Relaxed surfaces of ZrTaNi6 (Pmma)

Miller indices refer to the conventional cell with roughly a = 4.3 Å, b = 5.2 Å, c = 8.9 Å. A slab's termination, or an adsorbate's site, needn't be the most stable one. Unless it was free, the lattice is the bulk crystal's, which may come from another functional.

A (001) slab (24 Ni, 4 Ta and 4 Zr atoms), relaxed in r2SCAN:
32
Lattice="4.2756 0 0 0 5.1754 0 0 0 31.4431" pbc="T T F"
Ni 1.069 1.377 7.57
Ni 1.069 3.798 7.57
Zr 3.207 0 8.241
Ni 3.207 2.588 8.237
Ta 1.069 2.588 9.699
Ni 1.069 0 9.881
Ni 3.207 1.267 10.551
Ni 3.207 3.908 10.551
Ni 1.069 1.282 11.947
Ni 1.069 3.893 11.947
Ni 3.207 0 12.635
Ta 3.207 2.588 12.74
Zr 1.069 0 14.221
Ni 1.069 2.588 14.258
Ni 3.207 1.387 14.995
Ni 3.207 3.789 14.995
Ni 1.069 1.387 16.448
Ni 1.069 3.789 16.448
Zr 3.207 0 17.222
Ni 3.207 2.588 17.185
Ta 1.069 2.588 18.703
Ni 1.069 0 18.808
Ni 3.207 1.282 19.496
Ni 3.207 3.893 19.496
Ni 1.069 1.267 20.892
Ni 1.069 3.908 20.892
Ni 3.207 0 21.563
Ta 3.207 2.588 21.744
Zr 1.069 0 23.202
Ni 1.069 2.588 23.206
Ni 3.207 1.377 23.873
Ni 3.207 3.798 23.873

A (100) slab (36 Ni, 6 Ta and 6 Zr atoms), relaxed in r2SCAN:
48
Lattice="5.1754 0 0 0 8.9492 0 0 0 25.6891" pbc="T T F"
Zr 0 7.453 7.442
Ni 1.316 0.795 7.558
Ni 3.86 0.795 7.558
Ni 0 3 7.583
Ni 1.333 5.175 7.598
Ni 3.842 5.175 7.598
Ni 2.588 7.407 7.569
Ta 2.588 2.976 7.688
Ni 0 5.884 9.605
Ta 2.588 5.976 9.633
Ni 1.371 8.209 9.595
Ni 3.805 8.209 9.595
Ni 2.588 1.433 9.671
Zr 0 1.483 9.651
Ni 1.265 3.777 9.68
Ni 3.91 3.777 9.68
Zr 0 7.45 11.742
Ni 1.385 0.721 11.788
Ni 3.791 0.721 11.788
Ta 2.588 2.971 11.792
Ni 0 3.089 11.791
Ni 1.28 5.175 11.779
Ni 3.895 5.175 11.779
Ni 2.588 7.488 11.769
Zr 0 1.499 13.947
Ni 2.588 1.461 13.92
Ni 1.28 3.774 13.91
Ni 3.895 3.774 13.91
Ni 0 5.86 13.898
Ta 2.588 5.978 13.897
Ni 1.385 8.229 13.901
Ni 3.791 8.229 13.901
Ni 1.265 5.172 16.009
Ni 3.91 5.172 16.009
Zr 0 7.467 16.038
Ni 2.588 7.517 16.018
Ni 1.371 0.74 16.094
Ni 3.805 0.74 16.094
Ta 2.588 2.973 16.056
Ni 0 3.065 16.084
Ta 2.588 5.973 18.001
Ni 2.588 1.542 18.12
Ni 1.333 3.774 18.091
Ni 3.842 3.774 18.091
Ni 0 5.949 18.106
Ni 1.316 8.154 18.131
Ni 3.86 8.154 18.131
Zr 0 1.497 18.247

A (011) slab (36 Ni, 6 Ta and 6 Zr atoms), relaxed in r2SCAN:
48
Lattice="4.2756 0 0 0 10.338 0 0 0 27.086" pbc="T T F"
Ni 3.207 5.066 7.5
Ni 3.207 2.541 7.579
Ni 3.207 7.903 7.605
Ni 3.207 0.023 7.666
Ni 1.069 3.807 8.081
Zr 1.069 6.465 8.251
Ni 1.069 9.128 8.275
Ta 1.069 1.313 8.416
Zr 3.207 3.887 9.702
Ta 3.207 9.059 9.758
Ni 3.207 1.283 9.929
Ni 3.207 6.498 9.879
Ni 1.069 7.729 10.548
Ni 1.069 0.069 10.585
Ni 1.069 2.514 10.639
Ni 1.069 5.253 10.603
Ni 3.207 0.102 12.028
Ni 3.207 5.205 12.004
Ni 3.207 7.703 11.963
Ni 3.207 2.562 12.062
Ni 1.069 6.448 12.691
Ni 1.069 1.345 12.779
Ta 1.069 3.91 12.79
Zr 1.069 9.056 12.812
Ta 3.207 1.298 14.296
Ni 3.207 3.863 14.307
Zr 3.207 6.489 14.274
Ni 3.207 9.098 14.395
Ni 1.069 2.646 15.024
Ni 1.069 0.003 15.082
Ni 1.069 5.105 15.058
Ni 1.069 7.842 15.123
Ni 3.207 2.694 16.448
Ni 3.207 5.139 16.501
Ni 3.207 7.817 16.538
Ni 3.207 10.293 16.483
Ni 1.069 3.924 17.157
Ni 1.069 9.048 17.207
Ta 1.069 6.486 17.328
Zr 1.069 1.321 17.384
Ta 3.207 3.895 18.67
Ni 3.207 6.418 18.811
Zr 3.207 9.08 18.835
Ni 3.207 1.401 19.005
Ni 1.069 5.184 19.42
Ni 1.069 2.666 19.507
Ni 1.069 7.643 19.481
Ni 1.069 0.142 19.586

A (010) slab (24 Ni, 4 Ta and 4 Zr atoms), relaxed in r2SCAN with the first 16 atoms held:
32
Lattice="4.2756 0 0 0 8.9492 0 0 0 24.0683" pbc="T T F"
Ni 3.207 0.728 10.008
Ni 1.069 8.222 10.008
Ni 1.069 3.776 10.11
Ni 3.207 5.173 10.11
Zr 1.069 1.499 11.393
Ni 3.207 3.093 11.393
Ni 1.069 5.857 11.393
Zr 3.207 7.451 11.393
Ni 1.069 3.776 12.675
Ni 3.207 5.173 12.675
Ni 3.207 0.728 12.777
Ni 1.069 8.222 12.777
Ni 1.069 1.466 13.981
Ta 3.207 2.976 13.981
Ta 1.069 5.973 13.981
Ni 3.207 7.483 13.981
Ni 1.069 3.769 7.593
Ni 3.207 5.18 7.593
Ni 3.207 0.67 7.702
Ni 1.069 8.279 7.702
Ni 1.069 1.497 8.745
Ni 3.207 7.452 8.745
Ta 3.207 2.982 8.805
Ta 1.069 5.967 8.805
Ni 3.207 0.691 15.237
Ni 1.069 3.757 15.246
Ni 3.207 5.192 15.246
Ni 1.069 8.258 15.237
Ni 3.207 3.14 16.417
Ni 1.069 5.81 16.417
Zr 1.069 1.604 16.487
Zr 3.207 7.345 16.487
